Relaxed crystal structures

MgCuP (F-43m), relaxed in r2SCAN:
{"group": "F-43m", "cell": {"a": 5.7}, "sites": [["Mg", "4a", 0, 0, 0], ["Cu", "4c", 0.25, 0.25, 0.25], ["P", "4b", 0.5, 0.5, 0.5]]}

CaCuBi (F-43m), relaxed in r2SCAN:
{"group": "F-43m", "cell": {"a": 6.642}, "sites": [["Ca", "4a", 0, 0, 0], ["Cu", "4c", 0.25, 0.25, 0.25], ["Bi", "4b", 0.5, 0.5, 0.5]]}

CuCdP (F-43m), relaxed in r2SCAN:
{"group": "F-43m", "cell": {"a": 5.903}, "sites": [["Cd", "4a", 0, 0, 0], ["Cu", "4c", 0.25, 0.25, 0.25], ["P", "4b", 0.5, 0.5, 0.5]]}
